Relaxed structures from a DFT study of cyclo[CCH(O)CH2CH2CCHCH2CH2] adsorbed on Rh(111)

They can include metastable forms and reference structures, such as a clean host or a free molecule. Learned potentials proposed many of the starting structures, and made any amorphous part.

A slab (C8H10ORh64), relaxed in rev-vdW-DF2 with the first 32 atoms held:
83
Lattice="10.7803 0 0 -5.3901 9.336 0 0 0 25" pbc="T T F"
Rh 0 1.556 6
Rh 2.695 1.556 6
Rh 5.39 1.556 6
Rh 8.085 1.556 6
Rh -1.347 3.89 6
Rh 1.347 3.89 6
Rh 4.043 3.89 6
Rh 6.738 3.89 6
Rh -2.695 6.224 6
Rh 0 6.224 6
Rh 2.695 6.224 6
Rh 5.39 6.224 6
Rh -4.043 8.558 6
Rh -1.348 8.558 6
Rh 1.348 8.558 6
Rh 4.043 8.558 6
Rh 1.347 0.778 8.2
Rh 4.043 0.778 8.2
Rh 6.738 0.778 8.2
Rh 9.433 0.778 8.2
Rh 0 3.112 8.2
Rh 2.695 3.112 8.2
Rh 5.39 3.112 8.2
Rh 8.085 3.112 8.2
Rh -1.347 5.446 8.2
Rh 1.347 5.446 8.2
Rh 4.043 5.446 8.2
Rh 6.738 5.446 8.2
Rh -2.695 7.78 8.2
Rh 0 7.78 8.2
Rh 2.695 7.78 8.2
Rh 5.39 7.78 8.2
Rh 2.68 0.004 10.373
Rh 5.38 0.015 10.357
Rh 8.085 0.002 10.379
Rh 1.343 2.33 10.364
Rh 4.037 2.341 10.367
Rh 6.728 2.345 10.365
Rh 9.426 2.335 10.364
Rh -0.009 4.671 10.363
Rh 2.705 4.674 10.365
Rh 5.384 4.667 10.378
Rh 8.066 4.679 10.378
Rh -1.363 7.008 10.359
Rh 1.351 7.003 10.363
Rh 4.051 7.012 10.392
Rh 6.728 7.012 10.363
Rh 5.373 9.323 10.392
Rh 0.009 1.571 12.531
Rh 2.678 1.564 12.535
Rh 5.374 1.561 12.52
Rh 8.065 1.577 12.524
Rh -1.339 3.881 12.525
Rh 1.334 3.889 12.527
Rh -2.657 6.218 12.523
Rh -0.005 6.232 12.518
Rh 2.631 6.244 12.524
Rh -1.352 8.579 12.522
Rh 1.305 8.577 12.518
Rh 4.033 3.923 12.64
Rh 6.752 3.874 12.642
Rh 4.021 8.582 12.581
Rh 5.376 6.227 12.681
Rh -4.052 8.518 12.674
C 4.811 4.958 14.219
C 6.168 7.302 14.258
H -2.503 6.584 14.397
O 4.063 8.566 14.537
C 6.082 4.314 14.602
H 2.931 5.916 14.73
H 5.947 3.307 15.04
C -3.486 6.583 14.988
C 3.864 5.566 15.236
C 5.091 7.853 15.182
H 8.02 4.608 15.506
C 7.051 5.129 15.459
H -3.167 7.205 15.849
H 3.529 4.773 15.932
H 5.596 8.559 15.883
C 4.439 6.745 16.046
H 6.662 5.134 16.494
H 3.616 7.22 16.603
H 5.164 6.39 16.793

A slab (C8H10ORh64), relaxed in rev-vdW-DF2 with the first 32 atoms held:
83
Lattice="10.7803 0 0 -5.3901 9.336 0 0 0 25" pbc="T T F"
Rh 0 1.556 6
Rh 2.695 1.556 6
Rh 5.39 1.556 6
Rh 8.085 1.556 6
Rh -1.347 3.89 6
Rh 1.347 3.89 6
Rh 4.043 3.89 6
Rh 6.738 3.89 6
Rh -2.695 6.224 6
Rh 0 6.224 6
Rh 2.695 6.224 6
Rh 5.39 6.224 6
Rh -4.043 8.558 6
Rh -1.348 8.558 6
Rh 1.348 8.558 6
Rh 4.043 8.558 6
Rh 1.347 0.778 8.2
Rh 4.043 0.778 8.2
Rh 6.738 0.778 8.2
Rh 9.433 0.778 8.2
Rh 0 3.112 8.2
Rh 2.695 3.112 8.2
Rh 5.39 3.112 8.2
Rh 8.085 3.112 8.2
Rh -1.347 5.446 8.2
Rh 1.347 5.446 8.2
Rh 4.043 5.446 8.2
Rh 6.738 5.446 8.2
Rh -2.695 7.78 8.2
Rh 0 7.78 8.2
Rh 2.695 7.78 8.2
Rh 5.39 7.78 8.2
Rh 5.381 0.006 10.34
Rh 2.685 0.001 10.389
Rh 8.093 0.007 10.353
Rh 1.337 2.334 10.351
Rh 4.027 2.333 10.379
Rh 6.699 2.333 10.407
Rh 9.424 2.339 10.364
Rh -0.021 4.675 10.355
Rh 2.684 4.671 10.36
Rh 5.38 4.689 10.393
Rh 8.067 4.676 10.367
Rh -4.039 7.014 10.384
Rh -1.371 7.015 10.398
Rh 1.336 7.008 10.355
Rh 4.046 7.01 10.36
Rh -5.37 9.328 10.379
Rh -0.06 1.598 12.519
Rh 8.074 1.566 12.529
Rh -1.38 3.915 12.532
Rh 1.311 3.924 12.527
Rh 4.006 3.906 12.534
Rh 6.711 3.879 12.534
Rh 0.009 6.21 12.523
Rh 2.677 6.231 12.519
Rh 5.353 6.241 12.547
Rh -1.237 8.546 12.506
Rh 1.404 8.549 12.502
Rh 4.022 8.59 12.512
Rh 2.587 1.642 12.596
Rh 5.353 1.551 12.611
Rh -2.722 6.193 12.663
Rh -3.916 8.572 12.823
O 4.606 0.314 14.208
C 2.142 0.629 14.284
C -3.203 7.188 14.344
H 5.445 6.702 14.533
C 6.201 7.541 14.579
H 0.111 1.277 14.725
C 3.456 0.491 15.044
H -1.16 6.983 14.969
C 0.937 0.706 15.212
C -2.122 7.306 15.398
H 3.59 1.446 15.596
C 5.767 8.625 15.571
H 4.666 8.671 15.568
H 1.183 1.273 16.132
C -1.931 8.681 16.063
H -2.376 6.563 16.178
H -4.715 8.331 16.594
H -0.961 8.69 16.586
H -2.705 8.875 16.82
